Relaxed point defects in Ge2Li4CdTeS6 (Cc)

Each is one defect in a periodic cell, named by the atoms that it adds and removes. Nearby atoms may have rearranged, and its site needn't be the most stable one. Unless it was free, the lattice is the bulk crystal's, which may come from another functional.

One S vacancy (Cd4Ge8Li16S23Te4, charge +2), loosely relaxed in r2SCAN+rVV10:
55
Lattice="-8.8337 -3.391 0.0184 0.7112 0 -10.2443 8.8337 -10.173 -0.0184" pbc="T T T"
S -4.928 -4.322 -9.994
S 3.903 -7.716 -9.907
Ge 4.547 -5.651 -9.598
Ge -4.339 -2.249 -9.581
S -1.177 -5.481 -9.465
S 7.646 -8.882 -9.386
Cd -0.844 -1.181 -9.008
Cd -0.761 -7.936 -8.935
Te 2.479 -11.217 -8.488
Te 2.503 -4.371 -8.535
S -2.83 -8.894 -7.905
Li -5.649 -5.097 -7.878
S -2.857 -2.17 -7.897
Li 3.223 -8.546 -7.801
Li -2.184 -4.423 -7.505
Li 6.713 -7.733 -7.4
S 0.993 -7.91 -7.037
S 0.892 -1.13 -6.964
Li 1.633 -5.78 -6.278
S -3.933 -5.579 -6.276
S 4.991 -8.954 -6.238
Li 1.696 -12.547 -6.126
Li 5.027 -11.283 -6.008
S -0.215 -11.115 -5.798
Li -3.481 -7.919 -5.809
S -0.4 -4.384 -5.726
Ge 0.797 -2.64 -5.456
Ge 0.288 -9.003 -5.267
S 3.553 -5.797 -4.862
S -5.241 -2.435 -4.684
Ge 4.176 -7.871 -4.53
Ge -4.565 -4.507 -4.494
S -1.541 -8.155 -4.328
Cd -1.046 -11.7 -3.555
Cd -1.049 -5.797 -3.596
Te 2.138 -9.109 -3.452
Te 2.227 -2.487 -3.433
S -3.146 -4.693 -2.792
S 5.53 -8.008 -2.741
Li 2.887 -5.207 -2.668
Li 2.789 -11.737 -2.634
Li -2.587 -9.124 -2.209
Li -2.708 -2.558 -1.91
S 0.599 -12.427 -1.814
S 0.695 -5.669 -1.796
S 4.502 -11.279 -1.071
S -4.328 -7.919 -1.088
Li 1.298 -7.86 -1.067
Li -7.585 -4.427 -1.081
S -0.629 -9.256 -0.699
Li -3.841 -5.626 -0.652
S -0.619 -2.453 -0.736
Li 4.978 -8.975 -0.589
Ge -0.091 -4.52 -0.07
Ge -0.128 -11.305 -0.023

One S vacancy (Cd4Ge8Li16S23Te4, charge -2), relaxed in r2SCAN+rVV10:
55
Lattice="-8.8337 -3.391 0.0184 0.7112 0 -10.2443 8.8337 -10.173 -0.0184" pbc="T T T"
Ge 0.558 -11.281 -10.235
S 3.875 -7.789 -9.839
Ge -4.354 -2.714 -9.795
Ge 4.549 -5.721 -9.55
S 7.508 -8.784 -9.492
S -1.252 -5.444 -9.47
Cd -0.986 -1.142 -9.015
Cd -0.815 -7.883 -8.869
Te 2.534 -11.289 -8.606
Te 2.561 -4.269 -8.625
S -2.981 -2.214 -7.986
S -2.853 -8.935 -7.814
Li 3.092 -8.708 -7.796
Li -5.646 -4.888 -7.677
Li 6.689 -7.814 -7.36
S 0.915 -1.07 -7.413
Li -2.125 -4.357 -7.236
S 0.959 -7.932 -6.962
Li 1.568 -12.605 -6.364
Li 1.69 -5.709 -6.314
S 4.855 -8.984 -6.24
S -4.043 -5.611 -6.105
S -0.151 -4.333 -5.891
Li 5.299 -11.399 -5.839
S -0.288 -11.128 -5.723
Li -3.501 -7.914 -5.707
Ge 0.584 -2.132 -5.261
Ge 0.221 -9.042 -5.182
S 3.53 -5.806 -4.77
S -5.366 -2.511 -4.824
Ge 4.167 -7.89 -4.479
S -1.536 -1.311 -4.485
S -1.515 -8.029 -4.254
Ge -4.652 -4.532 -4.249
Cd -0.9 -5.521 -3.87
Cd 7.689 -9.171 -3.756
Te 2.13 -9.167 -3.406
S 5.624 -8.045 -2.793
S -2.919 -4.503 -2.816
Li 2.784 -11.856 -2.718
Te -6.308 -5.649 -2.629
Li 2.885 -4.93 -2.615
Li -2.457 -2.214 -2.43
Li -2.367 -9.247 -2.249
S 0.559 -12.41 -1.779
S 0.675 -5.662 -1.79
S 4.52 -11.444 -1.156
Li 1.323 -7.827 -1.078
S -4.125 -8.16 -1.036
Li -3.875 -5.724 -0.991
Li -7.595 -4.29 -0.762
S -0.64 -2.42 -0.751
Li 4.879 -9.098 -0.722
S -0.583 -9.178 -0.602
Ge -0.149 -4.473 -0.103

One S vacancy (Cd4Ge8Li16S23Te4, charge +1, atomic moments summing to 0.6 μB), loosely relaxed in r2SCAN+rVV10:
55
Lattice="-8.8337 -3.391 0.0184 0.7112 0 -10.2443 8.8337 -10.173 -0.0184" pbc="T T T"
Ge 0.584 -11.291 -10.24
S -4.923 -4.325 -10.008
S 3.896 -7.747 -9.877
Ge 4.546 -5.676 -9.592
Ge -4.333 -2.252 -9.599
S -1.195 -5.48 -9.476
S 7.634 -8.879 -9.396
Cd -0.787 -7.917 -8.917
Cd -0.753 -1.187 -8.918
Te 2.491 -4.369 -8.554
Te 2.492 -11.219 -8.463
S -2.839 -8.918 -7.885
Li -5.724 -4.995 -7.88
S -2.852 -2.174 -7.927
Li 3.233 -8.576 -7.773
Li 6.724 -7.759 -7.384
Li -2.199 -4.448 -7.444
S 0.993 -7.979 -7.042
S 0.88 -1.073 -6.961
Li 1.514 -5.809 -6.306
S -4.027 -5.585 -6.26
S 4.984 -8.949 -6.195
Li 1.728 -12.591 -6.072
Li 5.118 -11.302 -5.987
S -0.212 -11.144 -5.763
Li -3.521 -7.907 -5.797
S -0.431 -4.373 -5.76
Ge 1.269 -2.935 -5.8
Ge 0.267 -9.021 -5.245
S 3.482 -5.792 -4.875
S -5.166 -2.426 -4.675
Ge 4.137 -7.849 -4.504
Ge -4.622 -4.552 -4.422
S -1.543 -8.124 -4.328
Cd -0.987 -5.709 -3.68
Cd -1.07 -11.749 -3.535
Te 2.125 -9.129 -3.43
Te 2.099 -2.32 -3.413
S -3.116 -4.729 -2.789
Li 2.787 -11.768 -2.658
S 5.511 -7.956 -2.725
Li 2.847 -4.932 -2.714
Li -2.541 -9.094 -2.212
Li -2.719 -2.573 -1.952
S 0.595 -12.415 -1.789
S 0.711 -5.666 -1.807
S 4.492 -11.282 -1.096
S -4.303 -7.958 -1.073
Li 1.312 -7.843 -1.071
Li -7.616 -4.421 -1.049
S -0.618 -9.236 -0.669
Li -3.857 -5.643 -0.691
S -0.655 -2.457 -0.723
Li 4.973 -8.986 -0.598
Ge -0.105 -4.526 -0.09

One Te vacancy (Cd4Ge8Li16S24Te3, charge +2), loosely relaxed in r2SCAN+rVV10:
55
Lattice="-8.8337 -3.391 0.0184 0.7112 0 -10.2443 8.8337 -10.173 -0.0184" pbc="T T T"
S 3.919 -7.798 -9.895
S -5.03 -4.294 -9.85
Ge -3.866 -2.521 -9.746
Ge 4.51 -5.694 -9.616
S -1.25 -5.449 -9.427
S 7.694 -8.903 -9.321
Cd -0.579 -1.238 -8.856
Cd -0.816 -7.857 -8.754
Te 2.479 -4.443 -8.53
S -2.894 -8.91 -7.889
S -2.784 -2.134 -7.926
Li 3.258 -8.375 -7.7
Li -5.623 -5.25 -7.705
Li 6.667 -7.692 -7.324
Li -2.071 -4.425 -7.303
S 1.021 -7.915 -6.974
S 1.046 -1.119 -6.935
S 4.963 -8.977 -6.179
Li 1.687 -5.751 -6.182
S -3.87 -5.586 -6.193
Li 1.674 -12.527 -6.131
S -0.177 -11.078 -5.883
Li 5.309 -11.313 -5.779
Li -3.49 -7.926 -5.764
S -0.211 -4.354 -5.754
Ge 0.278 -9.009 -5.199
Ge 0.284 -2.276 -5.187
S 3.596 -5.817 -4.763
S -5.251 -2.415 -4.782
Ge -4.622 -4.499 -4.457
Ge 4.198 -7.888 -4.43
S -1.542 -1.331 -4.362
S -1.521 -8.085 -4.32
Cd 7.626 -9.035 -4.05
Cd -1.121 -5.626 -3.733
Te 2.149 -9.154 -3.396
Te 2.16 -2.358 -3.397
Li 2.744 -11.797 -2.74
S 5.7 -8.064 -2.749
Li 2.763 -5.017 -2.684
S -3.207 -4.629 -2.731
Li -2.556 -9.114 -2.336
Li -2.466 -2.376 -2.349
S 0.493 -12.424 -1.911
S 0.596 -5.679 -1.817
S 4.491 -11.353 -1.143
S -4.33 -8.01 -1.11
Li 1.36 -7.813 -1.123
Li -7.611 -4.426 -1.147
Li -3.898 -5.706 -0.672
S -0.638 -2.46 -0.693
S -0.637 -9.159 -0.612
Li 5 -9.011 -0.616
Ge -0.629 -11.286 -0.485
Ge -0.133 -4.547 -0.068

One Te vacancy (Cd4Ge8Li16S24Te3, charge -2), loosely relaxed in r2SCAN+rVV10:
55
Lattice="-8.8337 -3.391 0.0184 0.7112 0 -10.2443 8.8337 -10.173 -0.0184" pbc="T T T"
Ge 0.879 -11.277 -9.963
S 3.912 -7.791 -9.99
S -4.975 -4.235 -9.86
Ge 4.532 -5.715 -9.621
S 7.597 -8.825 -9.487
S -1.204 -5.49 -9.453
Ge 4.209 -12.14 -9.334
Cd -0.75 -7.968 -8.995
Cd -0.909 -1.059 -8.923
Te 2.487 -4.474 -8.538
S -2.835 -8.95 -7.92
Li 3.14 -8.765 -7.925
Li -5.662 -5.196 -7.864
S -2.76 -2.212 -7.823
Li 6.708 -7.863 -7.476
Li -2.132 -4.397 -7.399
S 0.995 -8.003 -7.015
S 0.978 -1.131 -6.995
Li 1.691 -12.51 -6.303
S 4.865 -9.014 -6.309
Li 1.632 -5.812 -6.262
S -3.933 -5.627 -6.239
Li 5.429 -11.354 -5.846
S -0.253 -11.157 -5.799
Li -3.491 -7.965 -5.801
S -0.233 -4.348 -5.772
Ge 0.272 -9.081 -5.213
Ge 0.243 -2.231 -5.219
S 3.532 -5.836 -4.84
S -5.262 -2.414 -4.819
Ge 4.183 -7.924 -4.533
Ge -4.657 -4.504 -4.504
S -1.517 -8.084 -4.334
S -1.525 -1.297 -4.263
Cd 7.845 -9.025 -3.659
Cd -1.094 -5.623 -3.746
Te 2.171 -9.196 -3.435
Te 2.124 -2.335 -3.415
S 5.661 -7.997 -2.871
S -3.204 -4.648 -2.797
Li 2.826 -4.975 -2.72
Li 2.865 -11.907 -2.596
Li -2.431 -9.164 -2.203
Li -2.571 -2.353 -2.16
S 0.655 -12.361 -1.776
S 0.643 -5.614 -1.844
S -4.303 -7.963 -1.089
Li 1.255 -7.825 -1.144
S 4.528 -11.351 -1.047
Li -7.529 -4.34 -1.03
S -0.575 -9.22 -0.681
Li 5.042 -9.079 -0.747
S -0.599 -2.426 -0.654
Li -3.977 -5.516 -0.615
Ge -0.133 -4.498 -0.075

One Te vacancy (Cd4Ge8Li16S24Te3, charge +1, atomic moments summing to 0.7 μB), loosely relaxed in r2SCAN+rVV10:
55
Lattice="-8.8337 -3.391 0.0184 0.7112 0 -10.2443 8.8337 -10.173 -0.0184" pbc="T T T"
S 3.926 -7.78 -9.907
S -5.021 -4.323 -9.863
Ge -3.871 -2.541 -9.751
Ge 4.515 -5.686 -9.609
S -1.24 -5.463 -9.418
S 7.736 -8.887 -9.225
Cd -0.608 -1.153 -8.865
Cd -0.776 -7.924 -8.83
Te 2.478 -4.456 -8.535
S -2.883 -8.885 -7.894
S -2.776 -2.186 -7.935
Li 3.227 -8.376 -7.716
Li -5.624 -5.262 -7.714
Li 6.663 -7.708 -7.356
Li -2.055 -4.455 -7.303
S 1.001 -7.908 -6.965
S 1.046 -1.148 -6.929
Li 1.641 -12.528 -6.152
S 4.944 -8.988 -6.223
Li 1.686 -5.763 -6.182
S -3.878 -5.586 -6.187
S -0.205 -11.07 -5.861
Li 5.303 -11.311 -5.821
Li -3.493 -7.932 -5.766
S -0.212 -4.375 -5.734
Ge 0.279 -9.009 -5.186
Ge 0.279 -2.29 -5.18
S 3.596 -5.82 -4.787
S -5.264 -2.412 -4.795
Ge -4.648 -4.499 -4.455
Ge 4.224 -7.898 -4.444
S -1.557 -1.336 -4.387
S -1.535 -8.086 -4.318
Cd 7.762 -9.061 -3.947
Cd -1.12 -5.646 -3.709
Te 2.147 -9.14 -3.375
Te 2.153 -2.372 -3.393
Li 2.721 -11.782 -2.734
S 5.769 -8.034 -2.703
Li 2.776 -5.036 -2.704
S -3.211 -4.613 -2.739
Li -2.449 -2.361 -2.345
Li -2.453 -9.05 -2.237
S 0.557 -12.423 -1.898
S 0.606 -5.643 -1.804
Li -7.622 -4.388 -1.157
S 4.498 -11.355 -1.134
S -4.345 -7.999 -1.113
Li 1.34 -7.806 -1.105
Ge -1.032 -11.295 -0.801
Li -3.877 -5.705 -0.671
S -0.637 -2.444 -0.673
S -0.565 -9.133 -0.592
Li 5.066 -9.031 -0.504
Ge -0.138 -4.528 -0.047

One Te vacancy (Cd4Ge8Li16S24Te3, charge -1, atomic moments summing to 0.6 μB), loosely relaxed in r2SCAN+rVV10:
55
Lattice="-8.8337 -3.391 0.0184 0.7112 0 -10.2443 8.8337 -10.173 -0.0184" pbc="T T T"
Ge 1.008 -11.327 -10.017
S 3.95 -7.793 -9.977
S -5.017 -4.287 -9.882
Ge 4.547 -5.708 -9.618
S 7.736 -8.829 -9.463
Ge -4.525 -2.121 -9.524
S -1.213 -5.507 -9.433
Cd -0.733 -7.993 -8.976
Cd -0.867 -1.066 -8.878
Te 2.49 -4.47 -8.543
S -2.831 -8.942 -7.914
Li 3.153 -8.596 -7.863
S -2.894 -2.14 -7.9
Li -5.695 -5.211 -7.817
Li 6.728 -7.839 -7.476
Li -2.179 -4.367 -7.413
S 0.979 -7.961 -6.993
S 0.949 -1.146 -6.969
S 4.885 -8.994 -6.299
Li 1.628 -12.536 -6.218
Li 1.615 -5.777 -6.242
S -3.938 -5.612 -6.242
Li 5.381 -11.321 -5.825
S -0.262 -11.134 -5.795
Li -3.479 -7.954 -5.793
S -0.291 -4.341 -5.776
Ge 0.26 -9.057 -5.204
Ge 0.22 -2.253 -5.189
S 3.542 -5.82 -4.847
S -5.273 -2.419 -4.835
Ge 4.18 -7.905 -4.529
Ge -4.67 -4.507 -4.501
S -1.53 -8.094 -4.297
S -1.551 -1.29 -4.27
Cd 7.812 -9.005 -3.688
Cd -1.117 -5.634 -3.737
Te 2.158 -9.17 -3.421
Te 2.135 -2.379 -3.415
S 5.65 -8.005 -2.852
S -3.228 -4.638 -2.788
Li 2.817 -11.848 -2.692
Li 2.842 -5.021 -2.708
Li -2.384 -9.192 -2.167
Li -2.547 -2.372 -2.198
S 0.671 -12.389 -1.822
S 0.629 -5.613 -1.841
S 4.491 -11.319 -1.104
S -4.275 -7.979 -1.094
Li 1.289 -7.808 -1.124
Li -7.584 -4.384 -1.103
Li 5.108 -9.024 -0.698
S -0.487 -9.274 -0.63
Li -3.937 -5.572 -0.632
S -0.646 -2.435 -0.626
Ge -0.146 -4.516 -0.066

One Li vacancy (Cd4Ge8Li15S24Te4, charge -1), relaxed in r2SCAN+rVV10:
55
Lattice="-8.8337 -3.391 0.0184 0.7112 0 -10.2443 8.8337 -10.173 -0.0184" pbc="T T T"
S -4.948 -4.344 -9.97
S 3.926 -7.767 -9.926
Ge 4.529 -5.679 -9.616
Ge -4.266 -2.323 -9.622
S 7.656 -8.881 -9.416
S -1.196 -5.489 -9.421
Cd -0.661 -1.18 -8.976
Cd -0.747 -7.939 -8.883
Te 2.529 -11.21 -8.552
Te 2.49 -4.449 -8.534
S -2.841 -8.936 -7.906
Li -5.664 -5.156 -7.862
S -2.781 -2.12 -7.95
Li 3.141 -8.577 -7.823
Li 6.704 -7.798 -7.388
Li -2.144 -4.375 -7.361
S 0.983 -1.136 -6.958
S 0.96 -7.922 -6.932
Li 1.66 -12.516 -6.238
S 4.877 -8.945 -6.243
Li 1.649 -5.741 -6.213
S -3.958 -5.599 -6.234
Li 5.361 -11.307 -5.862
Li -3.502 -7.933 -5.79
S -0.28 -11.137 -5.733
S -0.239 -4.32 -5.742
Ge 0.236 -9.055 -5.165
Ge 0.269 -2.224 -5.161
S 3.541 -5.792 -4.771
S -5.24 -2.394 -4.823
Ge 4.168 -7.879 -4.47
Ge -4.689 -4.501 -4.482
S -1.551 -8.075 -4.287
S -1.571 -1.291 -4.33
Cd 7.771 -9.043 -3.676
Cd -1.098 -5.614 -3.727
Te 2.151 -9.191 -3.404
Te 2.062 -2.139 -3.283
S 5.636 -8.021 -2.791
S -3.208 -4.639 -2.793
Li 2.789 -11.937 -2.666
Li 2.759 -4.826 -2.701
Li -2.495 -9.163 -2.236
Li -2.459 -2.39 -2.242
S 0.613 -12.533 -1.765
S 0.639 -5.68 -1.827
S 4.55 -11.368 -1.148
S -4.294 -7.969 -1.099
Li 1.311 -7.849 -1.108
S -0.606 -9.236 -0.652
Li 5.011 -9.045 -0.674
Li -3.875 -5.607 -0.66
S -0.517 -2.457 -0.726
Ge -0.096 -11.335 -0.076
Ge -0.126 -4.516 -0.091

One Cd vacancy (Cd3Ge8Li16S24Te4, charge -2), loosely relaxed in r2SCAN+rVV10:
55
Lattice="-8.8337 -3.391 0.0184 0.7112 0 -10.2443 8.8337 -10.173 -0.0184" pbc="T T T"
S 3.957 -7.786 -9.914
S -4.898 -4.33 -9.872
Ge 4.536 -5.694 -9.598
Ge -4.197 -2.245 -9.559
S 7.71 -8.981 -9.428
S -1.176 -5.508 -9.432
Cd -0.746 -7.938 -8.9
Te 2.504 -4.436 -8.564
Te 2.507 -11.21 -8.55
S -2.687 -1.992 -8.029
S -2.821 -8.962 -7.899
Li 3.151 -8.619 -7.821
Li -5.759 -5.112 -7.767
Li 6.755 -7.873 -7.494
Li -2.136 -4.232 -7.42
S 0.86 -1.147 -6.986
S 0.965 -7.919 -6.938
Li 1.628 -12.592 -6.283
S 4.906 -8.97 -6.244
Li 1.638 -5.72 -6.24
S -3.938 -5.566 -6.245
Li 5.388 -11.388 -5.925
Li -3.49 -7.909 -5.815
S -0.275 -11.135 -5.743
S -0.258 -4.332 -5.729
Ge 0.231 -9.055 -5.178
Ge 0.25 -2.204 -5.213
S 3.558 -5.798 -4.809
S -5.272 -2.429 -4.832
Ge 4.188 -7.885 -4.494
Ge -4.679 -4.514 -4.472
S -1.556 -8.075 -4.293
S -1.582 -1.334 -4.268
Cd 7.717 -9.079 -3.734
Cd -1.078 -5.609 -3.716
Te 2.153 -9.169 -3.425
Te 2.097 -2.303 -3.337
S 5.629 -8.012 -2.789
S -3.207 -4.653 -2.78
Li 2.779 -11.859 -2.729
Li 2.787 -4.955 -2.698
Li -2.472 -9.162 -2.223
Li -2.483 -2.389 -2.173
S 0.617 -12.392 -1.835
S 0.653 -5.725 -1.82
S 4.465 -11.372 -1.198
S -4.292 -7.988 -1.095
Li 1.351 -7.868 -1.088
Li -7.649 -4.381 -0.899
S -0.579 -9.201 -0.666
Li 5.089 -9.105 -0.628
Li -3.866 -5.621 -0.643
S -0.655 -2.463 -0.621
Ge -0.134 -4.482 -0.125
Ge -0.173 -11.322 -0.028

One Cd vacancy (Cd3Ge8Li16S24Te4, charge -1, atomic moments summing to 0.6 μB), loosely relaxed in r2SCAN+rVV10:
55
Lattice="-8.8337 -3.391 0.0184 0.7112 0 -10.2443 8.8337 -10.173 -0.0184" pbc="T T T"
S 3.976 -7.793 -9.916
S -4.906 -4.367 -9.884
Ge 4.544 -5.697 -9.605
Ge -4.214 -2.291 -9.62
S 7.789 -8.989 -9.409
S -1.206 -5.512 -9.413
Cd -0.745 -7.951 -8.887
Te 2.496 -4.429 -8.56
Te 2.548 -11.229 -8.533
S -2.65 -2.038 -8.092
S -2.829 -8.953 -7.898
Li 3.17 -8.599 -7.809
Li -5.802 -5.105 -7.765
Li 6.762 -7.853 -7.491
Li -2.137 -4.294 -7.389
S 0.798 -1.142 -6.986
S 0.978 -7.917 -6.949
Li 1.613 -12.608 -6.258
S 4.925 -8.966 -6.243
Li 1.635 -5.725 -6.229
S -4 -5.571 -6.229
Li 5.448 -11.342 -5.91
S -0.254 -11.126 -5.761
Li -3.489 -7.913 -5.808
S -0.27 -4.338 -5.721
Ge 0.241 -9.044 -5.185
Ge 0.237 -2.217 -5.199
S -5.245 -2.416 -4.871
S 3.565 -5.799 -4.815
Ge 4.201 -7.881 -4.49
Ge -4.692 -4.499 -4.452
S -1.556 -8.085 -4.299
S -1.578 -1.325 -4.243
Cd 7.725 -9.051 -3.755
Cd -1.102 -5.629 -3.719
Te 2.154 -9.13 -3.42
Te 2.08 -2.308 -3.327
Li 2.773 -11.801 -2.781
S 5.641 -8.018 -2.783
S -3.222 -4.652 -2.772
Li 2.793 -4.971 -2.702
Li -2.467 -9.165 -2.229
Li -2.524 -2.398 -2.21
S 0.64 -12.393 -1.855
S 0.631 -5.685 -1.814
S 4.456 -11.359 -1.206
S -4.292 -7.998 -1.105
Li 1.36 -7.838 -1.08
Li -7.688 -4.352 -0.854
S -0.562 -9.193 -0.665
Li -3.868 -5.655 -0.654
Li 5.131 -9.093 -0.615
S -0.721 -2.469 -0.604
Ge -0.13 -11.305 -0.06
Ge -0.148 -4.52 -0.078

One Ge vacancy (Cd4Ge7Li16S24Te4, charge -4), loosely relaxed in r2SCAN+rVV10:
55
Lattice="-8.8337 -3.391 0.0184 0.7112 0 -10.2443 8.8337 -10.173 -0.0184" pbc="T T T"
Ge 0.877 -4.588 -10.183
S -4.978 -4.315 -9.938
S 3.774 -7.608 -9.819
Ge -4.325 -2.273 -9.694
S 7.654 -8.947 -9.556
S -1.127 -5.481 -9.459
Ge 4.558 -5.548 -9.463
Cd -0.638 -1.244 -8.968
Cd -0.715 -7.85 -8.857
Te 2.41 -11.278 -8.519
Te 2.946 -3.86 -8.267
S -2.81 -2.13 -8.043
S -2.632 -9.165 -7.944
Li 3.101 -8.649 -7.776
Li -2.367 -4.534 -7.575
Li 6.77 -7.967 -7.47
S 0.989 -7.847 -6.882
S 0.857 -1.189 -6.914
S -4.035 -6.117 -6.829
S 4.906 -8.899 -6.25
Li 1.4 -12.51 -6.233
Li 1.633 -5.526 -6.246
Li 5.311 -11.295 -5.923
Li -3.394 -8.126 -5.869
Li -5.449 -4.457 -5.947
S -0.456 -4.355 -5.751
S -0.4 -11.041 -5.712
S 3.435 -12.382 -5.344
Ge 0.221 -8.975 -5.114
Ge 0.146 -2.294 -5.093
S 3.55 -5.798 -4.766
Ge 4.114 -7.891 -4.464
S -1.695 -1.292 -4.256
S -1.563 -7.999 -4.244
Cd 7.69 -9.07 -3.696
Te -6.597 -5.599 -3.61
Cd -1.316 -5.441 -3.574
Te 2.174 -9.301 -3.435
Li -5.119 -2.942 -3.173
S 5.587 -7.997 -2.764
Li 2.735 -4.776 -2.695
S -3.41 -4.586 -2.728
Li -2.522 -9.12 -2.229
Li -2.456 -2.507 -2.124
S 0.68 -12.367 -1.921
S 0.633 -5.658 -1.922
S 4.437 -11.338 -1.252
Li 1.316 -7.795 -1.23
Li -7.506 -4.473 -1.247
S -4.303 -7.966 -1.053
S -0.612 -9.19 -0.669
Li 4.85 -8.996 -0.663
Li -3.819 -5.566 -0.667
S -0.516 -2.507 -0.695
Ge -0.087 -11.301 -0.145

One Ge vacancy (Cd4Ge7Li16S24Te4, charge -3, atomic moments summing to 0.6 μB), loosely relaxed in r2SCAN+rVV10:
55
Lattice="-8.8337 -3.391 0.0184 0.7112 0 -10.2443 8.8337 -10.173 -0.0184" pbc="T T T"
S -4.969 -4.341 -10.006
S 3.796 -7.624 -9.838
Ge -4.338 -2.297 -9.716
S 7.635 -8.924 -9.556
Ge 4.597 -5.588 -9.496
S -1.034 -5.451 -9.398
Cd -0.652 -7.888 -8.878
Cd -0.695 -1.207 -8.897
Te 2.432 -11.266 -8.538
Te 2.845 -4.002 -8.271
S -2.858 -2.159 -8.029
S -2.621 -9.129 -7.95
Li 3.124 -8.644 -7.781
Li 6.765 -7.945 -7.459
Li -2.364 -4.516 -7.545
S -4.173 -6.116 -6.959
S 1.007 -7.859 -6.897
S 0.882 -1.202 -6.919
S 4.913 -8.908 -6.258
Li 1.44 -12.503 -6.242
Li 1.606 -5.595 -6.154
Li 5.269 -11.305 -5.905
Li -3.417 -8.089 -5.885
Li -5.497 -4.452 -5.873
S -0.447 -4.359 -5.771
S -0.381 -11.04 -5.728
S -5.407 -2.22 -5.185
Ge 0.239 -8.981 -5.122
Ge 0.14 -2.291 -5.099
S 3.564 -5.791 -4.759
Ge 4.123 -7.896 -4.476
S -1.554 -7.982 -4.275
S -1.694 -1.289 -4.284
Cd 7.702 -9.068 -3.72
Te -6.622 -5.647 -3.595
Cd -1.287 -5.445 -3.595
Te 2.181 -9.301 -3.402
Li -5.158 -2.963 -3.023
S 5.595 -8.004 -2.779
Li 2.788 -4.78 -2.687
S -3.357 -4.597 -2.72
Li -2.533 -9.118 -2.264
Li -2.47 -2.483 -2.193
S 0.679 -12.364 -1.929
S 0.677 -5.618 -1.858
S 4.441 -11.357 -1.257
Li -7.514 -4.446 -1.273
Li 1.318 -7.803 -1.212
S -4.273 -7.927 -1.033
S -0.616 -9.205 -0.696
Li 4.86 -9.016 -0.69
Li -3.765 -5.539 -0.657
S -0.555 -2.429 -0.69
Ge -0.094 -11.317 -0.154
Ge 0.09 -4.468 -0.024

One interstitial S atom (Cd4Ge8Li16S25Te4, charge -2), loosely relaxed in r2SCAN+rVV10:
57
Lattice="-8.8337 -3.391 0.0184 0.7112 0 -10.2443 8.8337 -10.173 -0.0184" pbc="T T T"
S -4.972 -4.347 -9.957
S 4.232 -7.992 -9.884
S -1.199 -5.434 -9.562
Ge -4.304 -2.321 -9.586
Ge 4.728 -5.86 -9.514
S 7.602 -8.694 -9.403
S 0.819 -2.516 -9.239
Cd -0.614 -7.796 -8.921
Cd -0.883 -0.872 -8.645
Te 2.533 -11.17 -8.496
Te 2.655 -4.904 -8.495
Li -5.974 -5.441 -7.952
S -2.592 -8.928 -7.854
S -2.912 -2.127 -7.853
Li 3.187 -8.408 -7.808
Li -2.107 -4.391 -7.469
Li 6.808 -7.735 -7.263
S 1.031 -7.807 -6.881
S 0.982 -0.754 -6.693
S -4.058 -5.55 -6.445
S 4.908 -8.853 -6.224
Li 1.692 -5.632 -6.085
Li 1.84 -12.267 -5.98
Li 5.24 -11.219 -5.865
Li -3.431 -7.828 -5.844
S -0.259 -4.174 -5.838
S -0.176 -11.021 -5.663
Ge 0.186 -2.094 -5.152
Ge 0.244 -8.901 -5.12
S 3.632 -5.703 -4.705
Ge -4.739 -4.644 -4.584
S -5.099 -2.432 -4.611
Ge 4.222 -7.792 -4.433
S -1.679 -1.147 -4.407
S -1.476 -7.844 -4.277
Cd 7.774 -8.985 -3.718
Cd -0.884 -5.226 -3.574
Te 2.222 -9.132 -3.391
Te 2.053 -2.296 -3.376
S -3.357 -5.058 -2.902
S 5.721 -7.901 -2.775
Li -3.02 -2.62 -2.713
Li 2.765 -11.867 -2.586
Li 2.831 -4.974 -2.563
Li -2.4 -9 -2.284
S -0.785 -2.987 -1.98
S 0.592 -12.517 -1.721
S 0.785 -5.875 -1.71
S 4.583 -11.43 -1.113
S -4.216 -8.068 -1.007
Li 1.557 -7.937 -0.941
Li 0.876 -1.272 -0.919
Li 5.168 -9.137 -0.806
S -0.478 -9.195 -0.667
Li -3.922 -5.691 -0.638
Ge -0.183 -4.343 -0.297
Ge -0.081 -11.271 -0.01

One interstitial S atom (Cd4Ge8Li16S25Te4, charge -1, atomic moments summing to 0.6 μB), loosely relaxed in r2SCAN+rVV10:
57
Lattice="-8.8337 -3.391 0.0184 0.7112 0 -10.2443 8.8337 -10.173 -0.0184" pbc="T T T"
S 4.272 -7.959 -9.949
S -4.911 -4.213 -9.922
Ge -4.246 -2.159 -9.653
Ge 4.746 -5.847 -9.499
S -1.212 -5.389 -9.468
S 1.751 -3.058 -9.511
S 7.793 -8.924 -9.358
Cd -0.481 -1.289 -9.09
Cd -0.573 -7.795 -8.825
Te 2.574 -11.124 -8.474
Te 2.503 -5.477 -8.382
S -2.711 -2.008 -8.034
S -2.584 -8.968 -7.848
Li 3.211 -8.453 -7.825
Li -5.76 -5.137 -7.835
Li -2.208 -4.304 -7.458
Li 6.827 -7.847 -7.301
S 0.976 -0.967 -6.871
S 1.037 -7.867 -6.774
S -4.004 -5.603 -6.32
Li 1.757 -12.418 -6.161
S 4.874 -8.864 -6.176
Li 5.33 -11.235 -5.984
Li -3.513 -7.96 -5.855
Li 1.672 -5.673 -5.862
S -0.303 -4.259 -5.849
S -0.166 -11.106 -5.652
Ge 0.17 -2.172 -5.221
Ge 0.238 -9.008 -5.055
S -5.151 -2.416 -4.753
S 3.635 -5.715 -4.589
Ge -4.726 -4.58 -4.525
Ge 4.196 -7.828 -4.37
S -1.648 -1.191 -4.449
S -1.6 -8.05 -4.271
Cd -1.135 -5.58 -3.834
Cd 7.76 -9.022 -3.697
Te 2.041 -2.322 -3.409
Te 2.122 -9.02 -3.26
Li 2.654 -11.723 -2.77
S -3.301 -4.776 -2.835
Li -3.109 -2.369 -2.761
S 5.725 -7.943 -2.744
Li 2.769 -4.942 -2.505
Li -2.497 -9.053 -2.171
S 0.516 -5.587 -1.865
S 0.634 -12.473 -1.76
S -1.25 -2.323 -1.265
S 4.362 -11.236 -1.241
Li -7.706 -4.576 -1.001
S -4.304 -7.959 -0.949
Li 1.409 -7.623 -0.785
Li 5.294 -9.13 -0.722
S -0.517 -9.177 -0.613
Li -3.911 -5.607 -0.599
Ge -0.453 -4.194 -0.418
Ge -0.037 -11.273 -0.01
